Relaxed surfaces of Ge3Si (I-42d)

Miller indices refer to the conventional cell with roughly a = 5.6 Å, c = 11.2 Å. A slab's termination, or an adsorbate's site, needn't be the most stable one. Unless it was free, the lattice is the bulk crystal's, which may come from another functional.

A (001) slab with O added as an adsorbate (24 Ge, 1 O and 8 Si atoms), relaxed in r2SCAN with the first 22 atoms held:
33
Lattice="5.608 0 0 0 11.216 0 0 0 25.1144" pbc="T T F"
Ge 4.397 0.81 5.649
Ge 0.339 10.08 6.342
Ge 3.339 6.197 6.713
Ge 2.581 11.045 7.135
Si 5.148 2.328 7.348
Si 5.204 7.977 7.252
Ge 4.293 4.384 8.294
Ge 1.545 7.001 8.367
Ge 1.376 1.445 8.543
Ge 4.163 9.79 8.583
Ge 2.855 2.937 9.793
Si 0.19 5.581 9.803
Si 5.594 11.203 9.925
Ge 2.774 8.364 9.999
Ge 4.144 1.39 11.191
Ge 4.341 6.934 11.23
Ge 1.52 4.311 11.347
Ge 1.398 9.842 11.38
Ge 5.598 2.786 12.532
Si 2.833 0.025 12.692
Si 3.001 5.669 12.763
Ge 0.045 8.336 12.779
Ge 1.414 1.396 14.034
Ge 4.378 4.233 14.116
Ge 4.188 9.769 14.069
Ge 1.494 6.936 14.212
Si 2.627 3.078 15.284
Ge 5.352 0.179 15.482
Si 2.809 8.493 15.522
Ge 0.25 5.413 15.844
O 1.553 4.068 15.954
Ge 1.884 10.52 16.216
Ge 3.413 1.197 16.624

A (001) slab with O added as an adsorbate (24 Ge, 1 O and 8 Si atoms), relaxed in r2SCAN with the first 22 atoms held:
33
Lattice="5.608 0 0 0 11.216 0 0 0 25.1144" pbc="T T F"
Ge 4.397 0.81 5.649
Ge 0.339 10.08 6.342
Ge 3.339 6.197 6.713
Ge 2.581 11.045 7.135
Si 5.148 2.328 7.348
Si 5.204 7.977 7.252
Ge 4.293 4.384 8.294
Ge 1.545 7.001 8.367
Ge 1.376 1.445 8.543
Ge 4.163 9.79 8.583
Ge 2.855 2.937 9.793
Si 0.19 5.581 9.803
Si 5.594 11.203 9.925
Ge 2.774 8.364 9.999
Ge 4.144 1.39 11.191
Ge 4.341 6.934 11.23
Ge 1.52 4.311 11.347
Ge 1.398 9.842 11.38
Ge 5.598 2.786 12.532
Si 2.833 0.025 12.692
Si 3.001 5.669 12.763
Ge 0.045 8.336 12.779
Ge 1.48 1.508 13.987
Ge 4.236 9.916 14.115
Ge 4.384 4.254 14.164
Ge 1.448 6.883 14.19
Si 2.864 2.842 15.427
Si 3.144 8.092 15.358
Ge 0.373 11.13 15.461
Ge 5.556 5.72 15.929
O 4.296 7.161 15.96
Ge 3.867 0.876 16.202
Ge 2.407 10.11 16.501

A (001) slab with O added as an adsorbate (24 Ge, 1 O and 8 Si atoms), relaxed in r2SCAN with the first 22 atoms held:
33
Lattice="5.608 0 0 0 11.216 0 0 0 25.1144" pbc="T T F"
Ge 4.397 0.81 5.649
Ge 0.339 10.08 6.342
Ge 3.339 6.197 6.713
Ge 2.581 11.045 7.135
Si 5.148 2.328 7.348
Si 5.204 7.977 7.252
Ge 4.293 4.384 8.294
Ge 1.545 7.001 8.367
Ge 1.376 1.445 8.543
Ge 4.163 9.79 8.583
Ge 2.855 2.937 9.793
Si 0.19 5.581 9.803
Si 5.594 11.203 9.925
Ge 2.774 8.364 9.999
Ge 4.144 1.39 11.191
Ge 4.341 6.934 11.23
Ge 1.52 4.311 11.347
Ge 1.398 9.842 11.38
Ge 5.598 2.786 12.532
Si 2.833 0.025 12.692
Si 3.001 5.669 12.763
Ge 0.045 8.336 12.779
Ge 1.403 1.448 14.012
Ge 4.282 4.146 14.125
Ge 4.158 9.819 14.134
Ge 1.648 7.072 14.226
Ge 0.869 4.851 15.072
Si 2.542 3.065 15.405
Ge 5.356 0.296 15.498
Si 3.075 8.327 15.766
Ge 1.683 10.219 16.243
O 2.643 0.12 17.217
Ge 3.758 1.551 17.227

A (001) slab (24 Ge and 8 Si atoms), relaxed in r2SCAN with the first 22 atoms held:
32
Lattice="5.608 0 0 0 11.216 0 0 0 25.1144" pbc="T T F"
Ge 4.397 0.81 5.649
Ge 0.339 10.08 6.342
Ge 3.339 6.197 6.713
Ge 2.581 11.045 7.135
Si 5.148 2.328 7.348
Si 5.204 7.977 7.252
Ge 4.293 4.384 8.294
Ge 1.545 7.001 8.367
Ge 1.376 1.445 8.543
Ge 4.163 9.79 8.583
Ge 2.855 2.937 9.793
Si 0.19 5.581 9.803
Si 5.594 11.203 9.925
Ge 2.774 8.364 9.999
Ge 4.144 1.39 11.191
Ge 4.341 6.934 11.23
Ge 1.52 4.311 11.347
Ge 1.398 9.842 11.38
Ge 5.598 2.786 12.532
Si 2.833 0.025 12.692
Si 3.001 5.669 12.763
Ge 0.045 8.336 12.779
Ge 1.431 1.426 14.05
Ge 4.152 9.775 14.08
Ge 4.406 4.236 14.163
Ge 1.496 6.901 14.25
Si 2.389 3.371 15.246
Ge 5.277 0.266 15.442
Si 2.769 8.532 15.583
Ge 0.544 5.099 15.812
Ge 1.754 10.536 16.222
Ge 3.191 1.352 16.304

A (001) slab with S added as an adsorbate (24 Ge, 1 S and 8 Si atoms), relaxed in r2SCAN with the first 22 atoms held:
33
Lattice="5.608 0 0 0 11.216 0 0 0 25.1144" pbc="T T F"
Ge 4.397 0.81 5.649
Ge 0.339 10.08 6.342
Ge 3.339 6.197 6.713
Ge 2.581 11.045 7.135
Si 5.148 2.328 7.348
Si 5.204 7.977 7.252
Ge 4.293 4.384 8.294
Ge 1.545 7.001 8.367
Ge 1.376 1.445 8.543
Ge 4.163 9.79 8.583
Ge 2.855 2.937 9.793
Si 0.19 5.581 9.803
Si 5.594 11.203 9.925
Ge 2.774 8.364 9.999
Ge 4.144 1.39 11.191
Ge 4.341 6.934 11.23
Ge 1.52 4.311 11.347
Ge 1.398 9.842 11.38
Ge 5.598 2.786 12.532
Si 2.833 0.025 12.692
Si 3.001 5.669 12.763
Ge 0.045 8.336 12.779
Ge 1.402 1.459 14.016
Ge 4.222 4.111 14.124
Ge 4.244 9.82 14.113
Ge 1.68 7.175 14.212
Ge 0.463 5.286 15.196
Ge 5.55 0.126 15.537
Si 2.814 2.697 15.491
Si 3.155 8.366 15.746
Ge 2.148 10.473 16.249
S 1.581 4.076 16.693
Ge 3.76 1.06 17.099

A (001) slab (24 Ge and 8 Si atoms), relaxed in r2SCAN with the first 22 atoms held:
32
Lattice="5.608 0 0 0 11.216 0 0 0 25.1144" pbc="T T F"
Ge 4.397 0.81 5.649
Ge 0.339 10.08 6.342
Ge 3.339 6.197 6.713
Ge 2.581 11.045 7.135
Si 5.148 2.328 7.348
Si 5.204 7.977 7.252
Ge 4.293 4.384 8.294
Ge 1.545 7.001 8.367
Ge 1.376 1.445 8.543
Ge 4.163 9.79 8.583
Ge 2.855 2.937 9.793
Si 0.19 5.581 9.803
Si 5.594 11.203 9.925
Ge 2.774 8.364 9.999
Ge 4.144 1.39 11.191
Ge 4.341 6.934 11.23
Ge 1.52 4.311 11.347
Ge 1.398 9.842 11.38
Ge 5.598 2.786 12.532
Si 2.833 0.025 12.692
Si 3.001 5.669 12.763
Ge 0.045 8.336 12.779
Ge 1.373 1.439 14.004
Ge 4.311 4.16 14.142
Ge 4.199 9.819 14.115
Ge 1.642 7.083 14.25
Ge 0.892 4.85 15.146
Si 2.586 3.001 15.375
Ge 5.345 0.266 15.534
Si 2.966 8.521 15.756
Ge 1.918 10.615 16.209
Ge 3.476 1.279 17.032

A (001) slab with S added as an adsorbate (24 Ge, 1 S and 8 Si atoms), relaxed in r2SCAN with the first 22 atoms held:
33
Lattice="5.608 0 0 0 11.216 0 0 0 25.1144" pbc="T T F"
Ge 4.397 0.81 5.649
Ge 0.339 10.08 6.342
Ge 3.339 6.197 6.713
Ge 2.581 11.045 7.135
Si 5.148 2.328 7.348
Si 5.204 7.977 7.252
Ge 4.293 4.384 8.294
Ge 1.545 7.001 8.367
Ge 1.376 1.445 8.543
Ge 4.163 9.79 8.583
Ge 2.855 2.937 9.793
Si 0.19 5.581 9.803
Si 5.594 11.203 9.925
Ge 2.774 8.364 9.999
Ge 4.144 1.39 11.191
Ge 4.341 6.934 11.23
Ge 1.52 4.311 11.347
Ge 1.398 9.842 11.38
Ge 5.598 2.786 12.532
Si 2.833 0.025 12.692
Si 3.001 5.669 12.763
Ge 0.045 8.336 12.779
Ge 1.402 1.435 14.046
Ge 4.176 9.776 14.07
Ge 4.396 4.241 14.151
Ge 1.467 6.875 14.234
Si 2.372 3.398 15.239
Ge 5.264 0.268 15.448
Si 2.524 8.714 15.402
Ge 0.523 5.099 15.823
Ge 3.173 1.401 16.277
Ge 1.68 10.642 16.51
S 2.631 8.852 17.562

A (001) slab with S added as an adsorbate (24 Ge, 1 S and 8 Si atoms), relaxed in r2SCAN with the first 22 atoms held:
33
Lattice="5.608 0 0 0 11.216 0 0 0 25.1144" pbc="T T F"
Ge 4.397 0.81 5.649
Ge 0.339 10.08 6.342
Ge 3.339 6.197 6.713
Ge 2.581 11.045 7.135
Si 5.148 2.328 7.348
Si 5.204 7.977 7.252
Ge 4.293 4.384 8.294
Ge 1.545 7.001 8.367
Ge 1.376 1.445 8.543
Ge 4.163 9.79 8.583
Ge 2.855 2.937 9.793
Si 0.19 5.581 9.803
Si 5.594 11.203 9.925
Ge 2.774 8.364 9.999
Ge 4.144 1.39 11.191
Ge 4.341 6.934 11.23
Ge 1.52 4.311 11.347
Ge 1.398 9.842 11.38
Ge 5.598 2.786 12.532
Si 2.833 0.025 12.692
Si 3.001 5.669 12.763
Ge 0.045 8.336 12.779
Ge 1.438 1.489 14.016
Ge 4.275 4.168 14.141
Ge 4.222 9.839 14.111
Ge 1.525 6.955 14.184
Si 2.654 2.968 15.505
Si 3.068 8.236 15.512
Ge 0.204 11.183 15.506
Ge 0.22 5.417 15.636
Ge 3.646 0.921 16.212
Ge 2.171 10.21 16.648
S 4.45 7.111 16.672

A (001) slab with S added as an adsorbate (24 Ge, 1 S and 8 Si atoms), relaxed in r2SCAN with the first 22 atoms held:
33
Lattice="5.608 0 0 0 11.216 0 0 0 25.1144" pbc="T T F"
Ge 4.397 0.81 5.649
Ge 0.339 10.08 6.342
Ge 3.339 6.197 6.713
Ge 2.581 11.045 7.135
Si 5.148 2.328 7.348
Si 5.204 7.977 7.252
Ge 4.293 4.384 8.294
Ge 1.545 7.001 8.367
Ge 1.376 1.445 8.543
Ge 4.163 9.79 8.583
Ge 2.855 2.937 9.793
Si 0.19 5.581 9.803
Si 5.594 11.203 9.925
Ge 2.774 8.364 9.999
Ge 4.144 1.39 11.191
Ge 4.341 6.934 11.23
Ge 1.52 4.311 11.347
Ge 1.398 9.842 11.38
Ge 5.598 2.786 12.532
Si 2.833 0.025 12.692
Si 3.001 5.669 12.763
Ge 0.045 8.336 12.779
Ge 1.464 1.452 14.059
Ge 4.42 4.261 14.126
Ge 4.114 9.767 14.093
Ge 1.519 6.92 14.23
Si 2.413 3.403 15.218
Ge 5.357 0.225 15.397
Si 2.901 8.361 15.656
Ge 0.541 5.129 15.801
Ge 3.537 1.648 16.421
Ge 1.608 10.202 16.386
S 2.499 0.353 17.923

A (001) slab with O added as an adsorbate (24 Ge, 1 O and 8 Si atoms), relaxed in r2SCAN with the first 22 atoms held:
33
Lattice="5.608 0 0 0 11.216 0 0 0 25.1144" pbc="T T F"
Ge 4.397 0.81 5.649
Ge 0.339 10.08 6.342
Ge 3.339 6.197 6.713
Ge 2.581 11.045 7.135
Si 5.148 2.328 7.348
Si 5.204 7.977 7.252
Ge 4.293 4.384 8.294
Ge 1.545 7.001 8.367
Ge 1.376 1.445 8.543
Ge 4.163 9.79 8.583
Ge 2.855 2.937 9.793
Si 0.19 5.581 9.803
Si 5.594 11.203 9.925
Ge 2.774 8.364 9.999
Ge 4.144 1.39 11.191
Ge 4.341 6.934 11.23
Ge 1.52 4.311 11.347
Ge 1.398 9.842 11.38
Ge 5.598 2.786 12.532
Si 2.833 0.025 12.692
Si 3.001 5.669 12.763
Ge 0.045 8.336 12.779
Ge 1.392 1.405 14.003
Ge 4.383 4.241 14.132
Ge 4.226 9.79 14.06
Ge 1.474 6.898 14.255
Si 2.391 8.892 15.233
Si 2.64 3.059 15.312
Ge 5.509 0.096 15.483
Ge 0.249 5.352 15.948
O 1.57 4.02 16.034
Ge 3.308 0.984 16.359
Ge 1.687 10.321 17.021

A (001) slab with O added as an adsorbate (24 Ge, 1 O and 8 Si atoms), relaxed in r2SCAN with the first 22 atoms held:
33
Lattice="5.608 0 0 0 11.216 0 0 0 25.1144" pbc="T T F"
Ge 4.397 0.81 5.649
Ge 0.339 10.08 6.342
Ge 3.339 6.197 6.713
Ge 2.581 11.045 7.135
Si 5.148 2.328 7.348
Si 5.204 7.977 7.252
Ge 4.293 4.384 8.294
Ge 1.545 7.001 8.367
Ge 1.376 1.445 8.543
Ge 4.163 9.79 8.583
Ge 2.855 2.937 9.793
Si 0.19 5.581 9.803
Si 5.594 11.203 9.925
Ge 2.774 8.364 9.999
Ge 4.144 1.39 11.191
Ge 4.341 6.934 11.23
Ge 1.52 4.311 11.347
Ge 1.398 9.842 11.38
Ge 5.598 2.786 12.532
Si 2.833 0.025 12.692
Si 3.001 5.669 12.763
Ge 0.045 8.336 12.779
Ge 1.418 1.456 13.967
Ge 4.175 9.767 14.053
Ge 4.345 4.197 14.171
Ge 1.472 6.842 14.263
Si 2.301 3.352 15.27
Si 2.401 8.846 15.282
Ge 0.016 0.009 15.377
Ge 0.473 5.06 15.838
O 4.616 1.218 16.274
Ge 2.86 1.315 16.49
Ge 1.609 10.273 17.037

A (001) slab (24 Ge and 8 Si atoms), relaxed in r2SCAN with the first 22 atoms held:
32
Lattice="5.608 0 0 0 11.216 0 0 0 25.1144" pbc="T T F"
Ge 4.397 0.81 5.649
Ge 0.339 10.08 6.342
Ge 3.339 6.197 6.713
Ge 2.581 11.045 7.135
Si 5.148 2.328 7.348
Si 5.204 7.977 7.252
Ge 4.293 4.384 8.294
Ge 1.545 7.001 8.367
Ge 1.376 1.445 8.543
Ge 4.163 9.79 8.583
Ge 2.855 2.937 9.793
Si 0.19 5.581 9.803
Si 5.594 11.203 9.925
Ge 2.774 8.364 9.999
Ge 4.144 1.39 11.191
Ge 4.341 6.934 11.23
Ge 1.52 4.311 11.347
Ge 1.398 9.842 11.38
Ge 5.598 2.786 12.532
Si 2.833 0.025 12.692
Si 3.001 5.669 12.763
Ge 0.045 8.336 12.779
Ge 1.378 1.433 14.006
Ge 4.202 9.794 14.075
Ge 4.381 4.215 14.156
Ge 1.483 6.854 14.27
Si 2.347 8.901 15.234
Si 2.431 3.266 15.299
Ge 5.413 0.196 15.472
Ge 0.538 5.03 15.841
Ge 3.171 1.173 16.237
Ge 1.641 10.436 16.93

A (001) slab (24 Ge and 8 Si atoms), relaxed in HSE06+D4 with the first 22 atoms held:
32
Lattice="5.608 0 0 0 11.216 0 0 0 25.1144" pbc="T T F"
Ge 4.397 0.81 5.649
Ge 0.339 10.08 6.342
Ge 3.339 6.197 6.713
Ge 2.581 11.045 7.135
Si 5.148 2.328 7.348
Si 5.204 7.977 7.252
Ge 4.293 4.384 8.294
Ge 1.545 7.001 8.367
Ge 1.376 1.445 8.543
Ge 4.163 9.79 8.583
Ge 2.855 2.937 9.793
Si 0.19 5.581 9.803
Si 5.594 11.203 9.925
Ge 2.774 8.364 9.999
Ge 4.144 1.39 11.191
Ge 4.341 6.934 11.23
Ge 1.52 4.311 11.347
Ge 1.398 9.842 11.38
Ge 5.598 2.786 12.532
Si 2.833 0.025 12.692
Si 3.001 5.669 12.763
Ge 0.045 8.336 12.779
Ge 1.371 1.427 13.972
Ge 4.385 4.219 14.131
Ge 4.212 9.795 14.053
Ge 1.474 6.858 14.245
Si 2.346 8.906 15.186
Si 2.475 3.225 15.302
Ge 5.462 0.162 15.444
Ge 0.455 5.105 15.862
Ge 3.23 1.124 16.218
Ge 1.658 10.399 16.931

A (001) slab with O added as an adsorbate (24 Ge, 1 O and 8 Si atoms), relaxed in HSE06+D4 with the first 22 atoms held:
33
Lattice="5.608 0 0 0 11.216 0 0 0 25.1144" pbc="T T F"
Ge 4.397 0.81 5.649
Ge 0.339 10.08 6.342
Ge 3.339 6.197 6.713
Ge 2.581 11.045 7.135
Si 5.148 2.328 7.348
Si 5.204 7.977 7.252
Ge 4.293 4.384 8.294
Ge 1.545 7.001 8.367
Ge 1.376 1.445 8.543
Ge 4.163 9.79 8.583
Ge 2.855 2.937 9.793
Si 0.19 5.581 9.803
Si 5.594 11.203 9.925
Ge 2.774 8.364 9.999
Ge 4.144 1.39 11.191
Ge 4.341 6.934 11.23
Ge 1.52 4.311 11.347
Ge 1.398 9.842 11.38
Ge 5.598 2.786 12.532
Si 2.833 0.025 12.692
Si 3.001 5.669 12.763
Ge 0.045 8.336 12.779
Ge 1.384 1.405 13.977
Ge 4.227 9.791 14.038
Ge 4.388 4.244 14.12
Ge 1.468 6.889 14.24
Si 2.374 8.903 15.182
Si 2.635 3.062 15.284
Ge 5.518 0.09 15.448
O 1.573 4.012 16.023
Ge 0.248 5.343 15.955
Ge 3.307 0.973 16.295
Ge 1.68 10.31 16.993

A (001) slab with S added as an adsorbate (24 Ge, 1 S and 8 Si atoms), relaxed in HSE06+D4 with the first 22 atoms held:
33
Lattice="5.608 0 0 0 11.216 0 0 0 25.1144" pbc="T T F"
Ge 4.397 0.81 5.649
Ge 0.339 10.08 6.342
Ge 3.339 6.197 6.713
Ge 2.581 11.045 7.135
Si 5.148 2.328 7.348
Si 5.204 7.977 7.252
Ge 4.293 4.384 8.294
Ge 1.545 7.001 8.367
Ge 1.376 1.445 8.543
Ge 4.163 9.79 8.583
Ge 2.855 2.937 9.793
Si 0.19 5.581 9.803
Si 5.594 11.203 9.925
Ge 2.774 8.364 9.999
Ge 4.144 1.39 11.191
Ge 4.341 6.934 11.23
Ge 1.52 4.311 11.347
Ge 1.398 9.842 11.38
Ge 5.598 2.786 12.532
Si 2.833 0.025 12.692
Si 3.001 5.669 12.763
Ge 0.045 8.336 12.779
Ge 1.397 1.457 13.99
Ge 4.214 4.099 14.104
Ge 4.241 9.818 14.088
Ge 1.691 7.192 14.196
Ge 0.493 5.261 15.122
Ge 5.543 0.128 15.498
Si 2.818 2.678 15.461
Si 3.18 8.354 15.743
Ge 2.133 10.451 16.221
S 1.579 4.065 16.642
Ge 3.765 1.054 17.073
